Relaxed surfaces of Cs2Mg2S3O12 (P213)

Miller indices refer to the conventional cell with roughly a = 10.3 Å. A slab's termination, or an adsorbate's site, needn't be the most stable one. Unless it was free, the lattice is the bulk crystal's, which may come from another functional.

A (110) slab (16 Cs, 16 Mg, 96 O and 24 S atoms), relaxed in r2SCAN with the first 88 atoms held:
152
Lattice="10.1617 0 0 0 14.3708 0 0 0 33.0713" pbc="T T F"
O 2.347 1.798 12.508
Mg 8.497 3.593 12.491
S 9.948 11.381 12.549
O 6.69 4.621 12.685
Cs 3.24 10.778 12.741
O 8.552 11.823 12.701
S 5.294 4.774 13.127
O 6.155 10.128 13.063
O 4.674 3.443 13.307
O 6.741 7.782 13.325
O 7.633 1.897 13.351
O 2.73 7.592 13.357
Mg 4.04 1.472 13.73
Cs 1.841 4.582 13.73
Cs 9.722 7.808 13.73
Mg 6.745 12.017 13.73
O 0.407 11.201 13.879
O 7.432 13.998 14.136
O 3.421 13.966 14.327
Cs 0.44 0 14.352
O 9.088 4.259 14.38
O 5.216 5.511 14.403
S 7.213 1.055 14.483
O 5.789 1.27 14.808
S 2.949 7.939 14.785
O 4.372 8.263 15
O 5.057 12.319 15.002
O 2.135 9.133 15.102
Mg 6.122 7.185 15.202
O 2.945 2.221 15.375
O 7.609 11.157 15.425
S 3.802 13.014 15.388
O 7.815 5.963 15.528
O 2.734 12 15.525
O 2.529 6.807 15.627
O 8.026 1.372 15.677
S 8.883 4.949 15.664
Mg 1.041 10.778 15.851
O 7.216 8.831 15.951
O 10.138 5.645 16.05
O 9.453 9.7 16.053
O 0.709 2.323 16.245
S 8.03 10.025 16.268
S 2.132 2.538 16.569
O 0.136 12.453 16.65
Cs 5.521 3.593 16.7
O 8.502 3.998 16.726
O 4.007 13.704 16.673
O 2.351 3.966 16.916
O 5.488 6.762 17.173
Mg 9.121 2.121 17.323
Mg 1.664 5.946 17.323
Cs 4.641 10.156 17.323
Cs 6.922 13.382 17.323
O 9.755 0.149 17.746
O 2.552 1.695 17.701
O 1.66 10.181 17.728
O 7.811 10.372 17.696
S 0.213 13.189 17.926
O 1.074 7.835 17.989
Cs 8.321 7.185 18.312
O 3.471 6.14 18.351
O 1.609 13.342 18.368
O 7.428 1.795 18.545
S 4.868 6.582 18.504
Mg 3.417 0 18.562
S 1.279 9.12 18.679
O 5.104 1.273 18.863
O 10.026 2.92 18.997
O 0.551 5.239 19.002
O 9.61 12.457 18.968
O 5.632 5.54 19.236
O 4.945 7.858 19.241
O 4.53 12.692 19.269
O 0.023 9.506 19.375
S 6.359 1.658 19.559
S 9.948 4.196 19.734
O 2.347 8.983 19.693
Mg 8.497 10.778 19.676
Cs 3.24 3.593 19.926
O 8.552 4.638 19.887
O 6.69 11.807 19.87
O 6.155 2.943 20.249
S 5.294 11.959 20.312
O 2.73 0.406 20.542
O 6.741 0.597 20.51
O 7.633 9.083 20.537
O 4.674 10.629 20.492
O 2.682 9.595 8.133
O 0.149 5.368 9.193
O 0.47 9.539 9.151
Cs 5.231 10.913 9.304
S 1.928 9.792 9.353
O 2.095 11.223 9.806
O 5.665 13.933 9.94
Cs 6.762 5.938 9.991
O 1.76 2.919 10.435
O 2.451 8.901 10.44
S 0.137 5.864 10.537
Mg 9.285 9.002 10.49
O 9.483 7.141 10.596
Mg 1.859 13.104 10.597
O 1.209 0.566 10.732
Cs 8.357 0.068 11.037
O 1.478 6.167 11.101
O 3.683 13.199 11.054
O 7.397 8.976 11.297
S 5.057 13.757 11.261
S 1.369 1.929 11.397
O 9.552 4.96 11.468
Mg 3.259 7.212 11.564
O 5.091 8.456 11.644
O 10.065 10.118 11.808
O 0.501 12.443 11.799
O 5.012 0.631 12.02
O 0.013 2.228 11.997
O 5.809 12.695 11.991
O 4.557 5.546 12.055
S 6.341 8.84 12.377
Mg 4.227 8.661 20.87
O 0.424 4.033 21.045
Mg 6.722 4.884 21.063
O 7.352 6.785 21.123
Cs 9.768 0.355 21.168
O 9.028 11.586 21.475
O 5.207 12.711 21.566
S 7.217 8.192 21.665
O 3.311 7.029 21.81
Cs 0.296 7.175 21.818
S 2.997 0.671 21.99
O 4.781 5.093 22.021
O 5.796 8.419 21.993
O 4.432 0.932 22.273
O 2.288 1.961 22.331
Mg 6.257 14.327 22.293
O 7.665 4.044 22.619
Cs 1.691 11.223 22.552
Mg 1.119 3.436 22.73
O 2.467 4.946 22.711
S 3.686 5.864 22.676
O 7.841 13.291 22.733
O 8.079 8.325 22.814
S 8.313 11.848 22.8
O 2.454 13.978 22.807
O 7.175 10.988 22.979
O 7.393 1.681 23.058
O 9.572 2.735 23.345
S 8.081 2.919 23.501
O 9.341 11.764 23.838
O 4.02 6.245 24.024
Cs 4.891 3.313 24.714
O 7.775 3.22 24.886
